Relaxed crystal structures

K3B6O10Cl (R3m), relaxed in PBE:
{"group": "R3m", "cell": {"a": 10.16, "c": 9.08}, "sites": [["K", "9b", 0.1541, 0.8459, 0], ["B", "9b", 0.1496, 0.8504, 0.552], ["B", "9b", 0.2457, 0.7543, 0.335], ["O", "3a", 0, 0, 0.6634], ["O", "9b", 0.221, 0.779, 0.4885], ["O", "18c", 0.1003, 0.4326, 0.2563], ["Cl", "3a", 0, 0, 0.2002]]}

K3B6O10Br (R3m), relaxed in PBE:
{"group": "R3m", "cell": {"a": 10.201, "c": 9.073}, "sites": [["K", "9b", 0.1538, 0.8462, 0], ["B", "9b", 0.1491, 0.8509, 0.5531], ["B", "9b", 0.2458, 0.7542, 0.3367], ["O", "3a", 0, 0, 0.6666], ["O", "9b", 0.2204, 0.7796, 0.49], ["O", "18c", 0.1011, 0.4335, 0.2576], ["Br", "3a", 0, 0, 0.2115]]}

KTaB2O6 (Pmn21), relaxed in PBE:
{"group": "Pmn2_1", "cell": {"a": 7.519, "b": 3.949, "c": 9.516}, "sites": [["Ta", "2a", 0, 0.1638, 0], ["O", "2a", 0, 0.6333, 0.9998], ["O", "4b", 0.182, 0.1177, 0.1568], ["B", "4b", 0.1651, 0.9871, 0.2886], ["O", "2a", 0, 0.9618, 0.358], ["O", "4b", 0.3093, 0.8658, 0.3591], ["K", "2a", 0, 0.4881, 0.6114]]}

KBCl4 (Ama2), relaxed in PBE:
{"group": "Ama2", "cell": {"a": 10.598, "b": 10.628, "c": 6.233}, "sites": [["K", "4a", 0, 0, 0], ["B", "4b", 0.25, 0.1247, 0.5631], ["Cl", "4b", 0.25, 0.1113, 0.2632], ["Cl", "4b", 0.25, 0.9641, 0.6843], ["Cl", "8c", 0.1054, 0.2104, 0.6517]]}

KBBr4 (Ama2), relaxed in PBE:
{"group": "Ama2", "cell": {"a": 11.144, "b": 11.367, "c": 6.553}, "sites": [["K", "4a", 0, 0, 0], ["B", "4b", 0.25, 0.1282, 0.5683], ["Br", "4b", 0.25, 0.1211, 0.2567], ["Br", "4b", 0.25, 0.9621, 0.6834], ["Br", "8c", 0.1003, 0.2136, 0.6656]]}

KBBr4 (Cmcm), relaxed in PBE:
{"group": "Cmcm", "cell": {"a": 9.875, "b": 8.528, "c": 10.475}, "sites": [["K", "4c", 0, 0.6913, 0.25], ["B", "4c", 0, 0.1814, 0.25], ["Br", "8f", 0, 0.3225, 0.0933], ["Br", "8g", 0.167, 0.0419, 0.25]]}

KBF4 (Ama2), relaxed in PBE:
{"group": "Ama2", "cell": {"a": 8.897, "b": 8.414, "c": 5.401}, "sites": [["K", "4a", 0, 0, 0], ["B", "4b", 0.25, 0.1143, 0.5404], ["F", "4b", 0.25, 0.0692, 0.2878], ["F", "4b", 0.25, 0.9769, 0.6924], ["F", "8c", 0.1191, 0.2036, 0.5928]]}

KBCl4 (I41/a), relaxed in PBE:
{"group": "I4_1/a", "origin": 2, "cell": {"a": 6.26, "c": 17.802}, "sites": [["K", "4b", 0, 0.25, 0.625], ["B", "4a", 0, 0.25, 0.125], ["Cl", "16f", 0.0955, 0.0258, 0.1856]]}

KBCl4 (Cmc21), relaxed in PBE:
{"group": "Cmc2_1", "cell": {"a": 6.907, "b": 11.89, "c": 9.103}, "sites": [["K", "4a", 0, 0.3449, 0.578], ["B", "4a", 0, 0.3137, 0.0289], ["Cl", "4a", 0, 0.3977, 0.2032], ["Cl", "4a", 0, 0.1602, 1.0692], ["Cl", "8b", 0.2203, 0.3508, 0.9203]]}

KB5C (Ima2), relaxed in PBE:
{"group": "Ima2", "cell": {"a": 8.437, "b": 5.797, "c": 5.783}, "sites": [["K", "4a", 0, 0, 0.5], ["C", "4b", 0.25, 0.1465, 0.1436], ["B", "4b", 0.25, 0.8531, 0.8529], ["B", "4b", 0.25, 0.1552, 0.846], ["B", "4b", 0.25, 0.8574, 0.1499], ["B", "8c", 0.1025, 0.0031, 0.001]]}
